Relaxed structures: P63/mmc GaSe(0001) on Fd-3m Si(111)

7 cells of GaSe(0001) on 7 of Si(111), with [4-510] along [2-31]; the film is strained by +2.2% and +2.2% in the plane and −1.0% along its normal. The learned potential PET-MAD placed the film on the substrate, for up to three pairs of terminations. DFT then relaxed up to 6 Å on each side of the interface, with the rest of the substrate held and the rest of the film rigid, and the same atoms of each slab alone.

The interface (42 Ga, 7 H, 42 Se and 112 Si atoms), relaxed in r2SCAN+rVV10:
203
Lattice="-1.9202 9.9774 0 -7.6806 -6.6516 0 0 0 61.44" pbc="T T F"
H -5.749 -3.32 6.931
H -7.669 0.006 6.931
H -3.829 0.006 6.931
H -9.589 3.332 6.931
H -5.749 3.332 6.931
H -1.909 3.332 6.931
H -3.829 6.657 6.931
Si -5.752 -3.322 8.425
Si -7.672 0.004 8.425
Si -3.832 0.004 8.425
Si -9.592 3.33 8.425
Si -5.752 3.33 8.425
Si -1.911 3.33 8.425
Si -3.832 6.655 8.425
Si -7.673 -2.215 9.181
Si -3.833 -2.215 9.181
Si -5.753 1.111 9.181
Si -1.913 1.111 9.181
Si -7.673 4.437 9.181
Si -3.833 4.437 9.181
Si -1.912 7.763 9.181
Si -7.671 -2.214 11.53
Si -3.831 -2.214 11.53
Si -5.751 1.112 11.53
Si -1.911 1.112 11.53
Si -7.671 4.438 11.53
Si -3.831 4.438 11.53
Si -1.911 7.764 11.53
Si -7.671 -4.431 12.31
Si -5.751 -1.106 12.31
Si -1.911 -1.106 12.31
Si -7.671 2.22 12.31
Si -3.831 2.22 12.31
Si -5.751 5.546 12.31
Si -1.91 5.546 12.31
Si -7.681 -4.434 14.657
Si -5.76 -1.109 14.657
Si -1.92 -1.109 14.657
Si -7.681 2.217 14.657
Si -3.84 2.217 14.657
Si -5.76 5.543 14.657
Si -1.92 5.543 14.657
Si -5.76 -3.326 15.441
Si -7.681 0 15.441
Si -3.84 0 15.441
Si 0 0 15.441
Si -5.76 3.326 15.441
Si -1.92 3.326 15.441
Si -3.84 6.652 15.441
Si -5.76 -3.326 17.792
Si -7.681 0 17.792
Si -3.84 0 17.792
Si 0 0 17.792
Si -5.76 3.326 17.792
Si -1.92 3.326 17.792
Si -3.84 6.652 17.792
Si -7.681 -2.217 18.576
Si -3.84 -2.217 18.576
Si -5.76 1.109 18.576
Si -1.92 1.109 18.576
Si -7.681 4.434 18.576
Si -3.84 4.434 18.576
Si -1.92 7.76 18.576
Si -7.681 -2.217 20.928
Si -3.84 -2.217 20.928
Si -5.76 1.109 20.928
Si -1.92 1.109 20.928
Si -7.681 4.434 20.928
Si -3.84 4.434 20.928
Si -1.92 7.76 20.928
Si -7.681 -4.434 21.712
Si -5.76 -1.109 21.712
Si -1.92 -1.109 21.712
Si -7.681 2.217 21.712
Si -3.84 2.217 21.712
Si -5.76 5.543 21.712
Si -1.92 5.543 21.712
Si -7.681 -4.434 24.064
Si -5.76 -1.109 24.064
Si -1.92 -1.109 24.064
Si -7.681 2.217 24.064
Si -3.84 2.217 24.064
Si -5.76 5.543 24.064
Si -1.92 5.543 24.064
Si -5.76 -3.326 24.847
Si -7.681 0 24.847
Si -3.84 0 24.847
Si 0 0 24.847
Si -5.76 3.326 24.847
Si -1.92 3.326 24.847
Si -3.84 6.652 24.847
Si -5.767 -3.332 27.2
Si -7.67 0.003 27.21
Si -3.834 0.003 27.203
Si -9.595 3.308 27.206
Si -5.775 3.323 27.206
Si -1.917 3.319 27.195
Si -3.837 6.633 27.204
Si -3.837 -2.223 27.949
Si -7.686 -2.216 27.975
Si -5.745 1.113 28.003
Si -1.901 1.105 27.978
Si -7.696 4.436 28.002
Si -3.844 4.405 27.976
Si -1.918 7.737 27.996
Si -7.633 -2.191 30.34
Si -3.837 -2.238 30.288
Si -1.905 1.056 30.347
Si -3.873 4.441 30.342
Si -5.812 1.097 30.366
Si -7.649 4.375 30.365
Si -1.879 7.782 30.355
Si -7.654 -4.425 30.996
Si -1.92 -1.165 31.037
Si -3.838 2.188 31
Si -1.924 5.534 30.988
Si -5.709 -1.114 31.083
Si -5.777 5.556 31.074
Si -7.68 2.202 31.248
Se -7.501 -3.833 33.63
Se -3.477 1.531 33.626
Se -3.936 -2.316 33.733
Se -6.964 0.037 33.668
Se -6.384 3.874 33.684
Se -2.775 5.339 33.659
Se -2.325 9.093 33.697
Ga -6.112 -1.986 34.84
Ga -5.662 1.803 34.834
Ga -2.032 3.231 34.776
Ga -8.566 4.109 34.842
Ga -2.584 -0.584 34.857
Ga -5.033 5.613 34.863
Ga -1.429 7.079 34.854
Ga -6.132 -2.007 37.283
Ga -2.567 -0.574 37.291
Ga -5.58 1.791 37.278
Ga -2.018 3.222 37.261
Ga -8.595 4.183 37.282
Ga -5.033 5.606 37.292
Ga -1.478 7.025 37.288
Se -7.504 -3.744 38.405
Se -3.938 -2.319 38.405
Se -6.955 0.057 38.405
Se -3.389 1.482 38.405
Se -6.407 3.858 38.405
Se -2.841 5.283 38.405
Se -2.292 9.084 38.405
Se -6.13 -2.001 41.648
Se -2.564 -0.576 41.648
Se -5.581 1.8 41.648
Se -2.015 3.225 41.648
Se -8.599 4.175 41.648
Se -5.033 5.601 41.648
Se -1.467 7.026 41.648
Ga -7.501 -3.744 42.773
Ga -3.935 -2.319 42.773
Ga -6.953 0.057 42.773
Ga -3.387 1.482 42.773
Ga -6.404 3.858 42.773
Ga -2.838 5.283 42.773
Ga -2.29 9.084 42.773
Ga -7.503 -3.744 45.209
Ga -3.938 -2.319 45.209
Ga -6.955 0.057 45.209
Ga -3.389 1.482 45.209
Ga -6.406 3.858 45.209
Ga -2.84 5.283 45.209
Ga -2.292 9.084 45.209
Se -6.132 -2.001 46.335
Se -2.566 -0.576 46.335
Se -5.584 1.8 46.335
Se -2.018 3.225 46.335
Se -8.601 4.176 46.335
Se -5.035 5.601 46.335
Se -1.469 7.026 46.335
Se -7.505 -3.742 49.579
Se -3.939 -2.316 49.579
Se -6.956 0.059 49.579
Se -3.39 1.484 49.579
Se -6.408 3.86 49.579
Se -2.842 5.285 49.579
Se -2.293 9.086 49.579
Ga -6.133 -1.999 50.703
Ga -2.567 -0.574 50.703
Ga -5.584 1.802 50.703
Ga -2.018 3.227 50.703
Ga -8.601 4.178 50.703
Ga -5.035 5.603 50.703
Ga -1.47 7.028 50.703
Ga -6.132 -2.001 53.148
Ga -2.566 -0.576 53.148
Ga -5.583 1.8 53.148
Ga -2.017 3.225 53.148
Ga -8.601 4.175 53.148
Ga -5.035 5.601 53.148
Ga -1.469 7.026 53.148
Se -7.504 -3.742 54.275
Se -3.938 -2.317 54.275
Se -6.955 0.059 54.275
Se -3.389 1.484 54.275
Se -6.407 3.86 54.275
Se -2.841 5.285 54.275
Se -2.292 9.086 54.275

The strained slab of P63/mmc GaSe(0001) alone (42 Ga and 42 Se atoms), relaxed in r2SCAN+rVV10:
84
Lattice="-1.9202 9.9774 0 -7.6806 -6.6516 0 0 0 33.6" pbc="T T F"
Se -7.493 -3.757 6.518
Se -3.926 -2.329 6.516
Se -6.944 0.044 6.518
Se -3.377 1.469 6.519
Se -6.396 3.845 6.518
Se -2.829 5.271 6.519
Se -2.279 9.07 6.516
Ga -6.122 -2.016 7.644
Ga -2.554 -0.59 7.644
Ga -5.574 1.785 7.644
Ga -2.008 3.212 7.645
Ga -8.592 4.16 7.644
Ga -5.025 5.587 7.644
Ga -1.458 7.011 7.645
Ga -6.119 -2.017 10.087
Ga -2.553 -0.592 10.087
Ga -5.57 1.784 10.087
Ga -2.004 3.209 10.088
Ga -8.588 4.16 10.088
Ga -5.022 5.585 10.086
Ga -1.455 7.01 10.087
Se -7.49 -3.758 11.213
Se -3.924 -2.332 11.213
Se -6.941 0.043 11.213
Se -3.375 1.469 11.213
Se -6.392 3.844 11.213
Se -2.826 5.269 11.213
Se -2.278 9.07 11.213
Se -6.116 -2.015 14.456
Se -2.55 -0.59 14.456
Se -5.567 1.786 14.456
Se -2.001 3.211 14.456
Se -8.585 4.161 14.456
Se -5.019 5.587 14.456
Se -1.453 7.012 14.456
Ga -7.487 -3.758 15.581
Ga -3.921 -2.333 15.581
Ga -6.939 0.043 15.581
Ga -3.373 1.468 15.581
Ga -6.39 3.844 15.581
Ga -2.824 5.269 15.581
Ga -2.275 9.07 15.581
Ga -7.489 -3.758 18.018
Ga -3.923 -2.333 18.018
Ga -6.941 0.043 18.018
Ga -3.375 1.469 18.018
Ga -6.392 3.844 18.018
Ga -2.826 5.269 18.018
Ga -2.277 9.07 18.018
Se -6.118 -2.015 19.143
Se -2.552 -0.589 19.143
Se -5.569 1.786 19.143
Se -2.003 3.212 19.143
Se -8.587 4.162 19.143
Se -5.021 5.587 19.143
Se -1.455 7.012 19.143
Se -7.491 -3.756 22.387
Se -3.925 -2.33 22.387
Se -6.942 0.045 22.387
Se -3.376 1.471 22.387
Se -6.393 3.846 22.387
Se -2.827 5.272 22.387
Se -2.279 9.072 22.387
Ga -6.119 -2.013 23.511
Ga -2.553 -0.587 23.511
Ga -5.57 1.788 23.511
Ga -2.004 3.213 23.511
Ga -8.587 4.164 23.511
Ga -5.021 5.589 23.511
Ga -1.455 7.014 23.511
Ga -6.118 -2.015 25.956
Ga -2.552 -0.59 25.956
Ga -5.569 1.786 25.956
Ga -2.003 3.211 25.956
Ga -8.587 4.161 25.956
Ga -5.021 5.587 25.956
Ga -1.455 7.012 25.956
Se -7.49 -3.756 27.084
Se -3.924 -2.33 27.084
Se -6.941 0.045 27.084
Se -3.375 1.47 27.084
Se -6.393 3.846 27.084
Se -2.827 5.271 27.084
Se -2.278 9.072 27.084
